Relaxed surfaces of HfSnBaSr3SO7 (C2/m)

Miller indices refer to the conventional cell with roughly a = 8.3 Å, b = 8.3 Å, c = 13.4 Å, beta = 90.0°. A slab's termination, or an adsorbate's site, needn't be the most stable one. Unless it was free, the lattice is the bulk crystal's, which may come from another functional.

A (001) slab (2 Ba, 2 Hf, 14 O, 2 S, 2 Sn and 6 Sr atoms), relaxed in r2SCAN with the first 10 atoms held:
28
Lattice="5.8754 0 0 -0.0114 5.8753 0 0 0 26.6325" pbc="T T F"
O 1.35 1.353 11.998
Ba 4.394 1.479 12.027
Ba 1.47 4.396 12.027
O 4.514 4.522 12.057
O 2.93 2.936 13.927
O 2.937 0.001 14.113
Hf 1.452 1.455 14.146
O -0.005 2.937 14.113
Sn 4.406 4.414 14.128
O 5.863 5.874 14.311
O 1.725 1.728 7.931
O 4.123 4.131 7.941
Sr 4.244 1.622 8.183
Sr 1.613 4.247 8.183
O 0.003 0.003 9.681
Sn 1.457 1.46 9.925
O 5.868 2.938 9.928
Hf 4.416 4.424 9.905
O 2.927 5.873 9.928
O 2.935 2.941 10.17
Sr 4.309 1.566 15.868
Sr 1.557 4.312 15.868
O 1.653 1.656 16.155
O 4.22 4.229 16.153
Sr 1.489 1.492 18.608
Sr 4.391 4.399 18.579
S 4.431 1.457 18.77
S 1.449 4.434 18.77

A (110) slab (4 Ba, 4 Hf, 28 O, 4 S, 4 Sn and 12 Sr atoms), relaxed in r2SCAN:
56
Lattice="5.8754 0 0 0.0197 13.376 0 0 0 27.56" pbc="T T F"
O 3.251 11.183 8.303
O 5.452 2.182 8.361
S 4.394 6.684 9.21
Ba 4.362 13.345 9.219
O 1.443 13.356 9.242
Sr 1.454 6.679 9.29
Hf 1.178 2.086 9.417
Sn 1.655 11.282 9.44
O 1.682 4.049 9.502
Sr 4.522 9.51 9.53
Sr 4.202 3.864 9.571
O 1.232 9.286 9.573
O 3.039 1.9 10.699
O 5.785 11.453 10.662
O 0.154 2.076 11.09
O 2.813 11.34 11.105
O 4.277 4.127 12.18
O 4.51 9.249 12.151
Ba 1.476 0.003 12.317
Sn 4.351 2.075 12.317
Sr 1.531 3.822 12.259
S 1.473 6.678 12.283
Sr 4.413 6.685 12.252
Sr 1.458 9.539 12.268
Hf 4.471 11.289 12.323
O 4.443 0.023 12.431
O 2.773 2.132 13.657
O 0.178 11.203 13.662
O 5.717 2.173 13.898
O 3.123 11.244 13.903
O 1.452 13.353 15.129
Hf 1.424 2.087 15.237
Sn 1.544 11.301 15.243
Ba 4.419 13.373 15.243
Sr 4.437 3.837 15.292
Sr 1.482 6.691 15.308
S 4.422 6.698 15.277
Sr 4.364 9.554 15.301
O 1.385 4.127 15.409
O 1.618 9.249 15.38
O 3.082 2.036 16.455
O 5.741 11.301 16.47
O 0.111 1.923 16.898
O 2.856 11.476 16.861
Sr 1.373 3.866 18.03
O 4.663 4.09 17.987
Sr 1.693 9.512 17.989
Sn 4.24 2.094 18.12
O 4.213 9.327 18.058
Hf 4.717 11.29 18.143
Ba 1.533 0.031 18.341
O 4.452 0.02 18.318
Sr 4.441 6.697 18.27
S 1.501 6.692 18.35
O 0.443 11.194 19.199
O 2.644 2.193 19.257

A (010) slab (6 Ba, 6 Hf, 42 O, 6 S, 6 Sn and 18 Sr atoms), relaxed in r2SCAN with the first 28 atoms held:
84
Lattice="8.301 0 0 0.0279 13.376 0 0 0 26.3417" pbc="T T F"
Sr 4.152 3.815 12.059
S 0.014 6.688 12.142
Sr 4.177 9.561 12.059
Ba 0 0 12.218
Ba 4.15 0 12.19
O 2.075 2.086 12.203
O 6.226 2.086 12.205
O 2.103 11.29 12.205
O 6.254 11.29 12.203
Sr 8.302 3.815 12.349
S 4.164 6.688 12.266
Sr 0.027 9.561 12.349
O 2.239 0.029 14.283
O 8.298 1.899 14.283
Sn 2.086 2.101 14.283
Hf 6.206 2.119 14.283
O 4.149 2.284 14.283
O 1.809 4.127 14.283
O 6.508 4.124 14.283
Sr 2.044 6.671 14.283
Sr 6.285 6.705 14.283
O 6.52 9.249 14.283
O 1.82 9.252 14.283
O 4.18 11.092 14.283
Hf 2.123 11.257 14.283
Sn 6.243 11.275 14.283
O 0.03 11.477 14.283
O 6.09 13.347 14.283
S 4.164 6.688 7.9
O 6.277 2.108 8.041
S 0.014 6.688 8.003
O 2.051 11.268 8.041
O 1.991 2.1 8.054
O 6.338 11.276 8.054
Ba 0 0 8.152
Ba 4.15 0 8.176
Sr 8.244 3.819 8.209
Sr 0.084 9.557 8.209
Sr 4.17 3.866 8.299
Sr 4.159 9.51 8.299
Sr 2.129 6.686 10.007
Sr 6.2 6.69 10.007
O 6.374 0.022 10.09
O 4.147 1.887 10.106
Hf 2.06 2.116 10.093
Sn 6.233 2.093 10.108
O 2.343 4.129 10.098
O 6.004 4.134 10.101
O 2.325 9.242 10.101
O 5.986 9.247 10.098
Sn 2.096 11.283 10.108
Hf 6.269 11.26 10.093
O 4.182 11.489 10.106
O 1.955 13.354 10.09
O 8.3 2.251 10.182
O 0.029 11.125 10.182
O 6.21 2.045 16.329
Sr 8.282 3.803 16.337
Sr 0.047 9.573 16.337
O 2.119 11.331 16.329
Ba 0 0 16.429
O 2.088 2.029 16.382
S 4.164 6.688 16.419
O 6.24 11.347 16.382
Ba 4.15 0 16.462
Sr 4.17 3.806 16.525
S 0.014 6.688 16.496
Sr 4.159 9.57 16.525
O 2.134 4.146 18.224
O 6.182 4.14 18.239
O 2.147 9.236 18.239
O 6.195 9.23 18.224
Hf 2.065 2.121 18.347
Hf 6.263 11.255 18.347
O 6.256 0.038 18.446
O 0.006 2.126 18.377
O 4.144 2.061 18.399
Sn 6.232 2.09 18.366
Sr 2.101 6.677 18.371
Sr 6.228 6.699 18.371
Sn 2.097 11.286 18.366
O 4.185 11.315 18.399
O 8.323 11.25 18.377
O 2.072 13.338 18.446

A (100) slab (6 Ba, 6 Hf, 42 O, 6 S, 6 Sn and 18 Sr atoms), relaxed in r2SCAN with the first 28 atoms held:
84
Lattice="8.317 0 0 0 13.376 0 0 0 26.4578" pbc="T T F"
Ba 2.094 0 12.057
Ba 6.223 0 12.057
O 4.159 1.899 12.051
O 0 2.284 12.051
Sr 2.225 3.815 12.05
Sr 6.092 3.815 12.05
S 2.017 6.688 12.057
S 6.3 6.688 12.057
Sr 2.225 9.561 12.064
Sr 6.092 9.561 12.064
O 0 11.092 12.064
O 4.159 11.477 12.064
O 4.159 4.131 13.857
O 4.159 9.255 13.858
O 0 13.351 13.969
Hf 0 2.123 14.109
O 2.078 2.09 14.128
Sn 4.159 2.105 14.139
O 6.239 2.09 14.128
Sr 4.159 6.675 14.088
Sn 0 11.28 14.126
O 2.08 11.294 14.137
O 6.237 11.294 14.137
Sr 0 6.71 14.177
Hf 4.159 11.262 14.156
O 4.159 0.034 14.296
O 0 4.129 14.407
O 0 9.254 14.407
S 2.128 6.676 7.818
S 6.189 6.676 7.818
O 0 1.959 7.9
O 4.159 2.273 7.912
O 4.159 11.116 7.913
O 0 11.476 7.926
Ba 1.997 13.362 8.032
Ba 6.32 13.362 8.032
Sr 2.028 3.837 8.113
Sr 6.289 3.837 8.113
Sr 2.104 9.509 8.147
Sr 6.213 9.509 8.147
O 0 4.144 9.746
O 0 9.241 9.703
Sr 0 6.678 9.815
O 4.159 13.355 9.802
Hf 4.159 2.092 9.922
Sr 4.159 6.669 9.909
Sn 0 2.11 9.974
O 2.081 2.063 9.998
O 6.236 2.063 9.998
Hf 0 11.245 9.975
O 2.077 11.31 10.014
Sn 4.159 11.3 9.955
O 6.24 11.31 10.014
O 0 0.027 10.095
O 4.159 9.245 10.145
O 4.159 4.126 10.164
O 0 1.907 16.179
O 4.159 2.19 16.214
O 4.159 11.184 16.177
O 0 11.485 16.244
Ba 2.104 0.011 16.292
Ba 6.213 0.011 16.292
Sr 1.955 3.809 16.272
Sr 6.362 3.809 16.272
S 2.116 6.695 16.309
S 6.201 6.695 16.309
Sr 1.996 9.583 16.293
Sr 6.321 9.583 16.293
O 0 4.117 18.017
O 0 9.262 18.006
Sn 0 2.067 18.212
O 2.085 2.097 18.215
O 6.232 2.097 18.215
Hf 4.159 2.189 18.183
O 4.159 4.18 18.192
Sr 0 6.745 18.191
O 4.159 9.226 18.201
Hf 0 11.32 18.208
O 2.068 11.293 18.224
Sn 4.159 11.264 18.211
O 6.249 11.293 18.224
O 4.159 13.332 18.194
Sr 4.159 6.711 18.261
O 0 0.042 18.415
